Relaxed structures: Al0.5Ga0.5Sb/In0.5Al0.5As on In0.9375Al0.0625As(001)

Each layer is strained to the substrate's lattice, and an alloy is one quasirandom cell.

Bulk In0.5Al0.5As, strained in its (001) plane (In0.5Al0.5As), relaxed in r2SCAN+rVV10:
{"group": "C2", "cell": {"a": 12.12, "b": 12.12, "c": 11.317, "beta": 90.0}, "sites": [["Al", "4c", 0.1212, 0.6249, 0.8702], ["Al", "4c", 0.1214, 0.6251, 0.3798], ["Al", "4c", 0.1249, 0.8713, 0.6212], ["Al", "4c", 0.125, 0.3788, 0.6193], ["As", "2a", 0, 0.2498, 0], ["As", "2a", 0, 0.7367, 0], ["As", "2b", 0, 0.2624, 0.5], ["As", "2b", 0, 0.75, 0.5], ["As", "4c", 0.0064, 0.9939, 0.7397], ["As", "4c", 0.0064, 0.5067, 0.7395], ["As", "4c", 0.2372, 0.7505, 0.7498], ["As", "4c", 0.2435, 0.4934, 0.4901], ["As", "4c", 0.2437, 0.5061, 0.9897], ["As", "4c", 0.2499, 0.25, 0.7294], ["In", "4c", 0.1249, 0.3793, 0.1295], ["In", "4c", 0.1249, 0.8707, 0.1301], ["In", "4c", 0.1293, 0.125, 0.3797], ["In", "4c", 0.1295, 0.125, 0.8703]]}

A superlattice of the two layers (24 Al, 24 As, 12 Ga, 12 In and 24 Sb atoms), relaxed in r2SCAN:
96
Lattice="8.5701 0 0 0 8.5701 0 0 0 35.6247" pbc="T T T"
Al 8.551 8.55 0.744
Ga 4.306 4.304 0.814
Ga 8.55 4.302 0.782
Ga 4.307 8.551 0.796
Sb 2.135 4.303 2.309
Sb 2.137 8.55 2.297
Sb 6.436 8.564 2.346
Sb 6.435 4.287 2.357
Al 2.144 2.139 3.846
Al 6.428 2.138 3.902
Al 2.142 6.43 3.881
Ga 6.426 6.427 3.886
Sb 0.015 2.139 5.437
Sb 4.272 2.147 5.44
Sb 4.292 6.422 5.437
Sb 8.562 6.43 5.434
Al -0.001 4.288 6.99
Ga 4.287 4.288 6.99
Al 4.287 8.567 7
Al 8.569 8.567 6.999
Sb 2.153 4.292 8.54
Sb 6.418 4.283 8.547
Sb 6.429 0.001 8.561
Sb 2.141 8.556 8.553
Al 2.142 2.143 10.094
Ga 6.421 2.147 10.1
Ga 2.147 6.418 10.098
Ga 6.423 6.421 10.098
Sb 4.291 2.133 11.645
Sb 8.559 2.153 11.643
Sb 0.002 6.417 11.638
Sb 4.284 6.435 11.641
Al 8.568 -0.001 13.192
Ga 4.287 4.285 13.16
Ga 8.568 4.286 13.194
Ga 4.288 8.569 13.199
Sb 2.149 0.015 14.748
Sb 2.161 4.274 14.716
Sb 6.408 4.285 14.715
Sb 6.422 8.561 14.75
Al 2.167 2.156 16.323
Al 6.405 2.151 16.291
Al 2.165 6.417 16.269
Ga 6.403 6.409 16.273
Sb 8.553 2.225 17.825
Sb 8.563 6.347 17.772
Sb 4.305 2.137 17.905
Sb 4.29 6.433 17.852
Al 4.304 4.307 19.431
Al 8.548 4.309 19.442
Al 4.305 8.548 19.459
In 8.543 8.548 19.462
As 2.145 4.293 20.702
As 2.253 0 20.827
As 6.421 4.383 20.788
As 6.31 8.477 20.913
In 2.186 2.184 22.298
In 6.391 2.181 22.301
In 2.183 6.394 22.301
Al 6.393 6.394 22.268
As 8.455 6.426 23.635
As 0.003 2.141 23.761
As 4.409 6.311 23.756
As 4.288 2.251 23.884
Al 4.322 4.32 25.231
In 8.529 4.323 25.225
In 4.325 8.53 25.233
In 8.527 8.529 25.228
As 2.25 4.403 26.587
As 6.314 4.288 26.708
As 2.14 8.463 26.705
As 6.427 0.002 26.827
Al 2.178 6.395 28.044
In 2.183 2.183 28.057
Al 6.394 2.18 28.07
Al 6.395 6.396 28.059
As 0.001 6.307 29.294
As 8.463 2.259 29.414
As 4.287 6.425 29.421
As 4.401 2.145 29.539
Al 4.316 4.32 30.791
Al 8.536 4.323 30.774
Al 4.319 8.534 30.794
In 8.533 8.531 30.75
As 2.138 4.289 32.023
As 2.234 0.002 32.106
As 6.427 4.407 32.148
As 6.333 8.454 32.233
In 2.161 2.169 33.596
In 6.411 2.167 33.594
In 2.16 6.406 33.598
Al 6.41 6.407 33.63
As 8.477 6.421 35.029
As 8.567 2.147 35.109
As 4.29 2.157 35.146
As 4.377 6.41 35.068
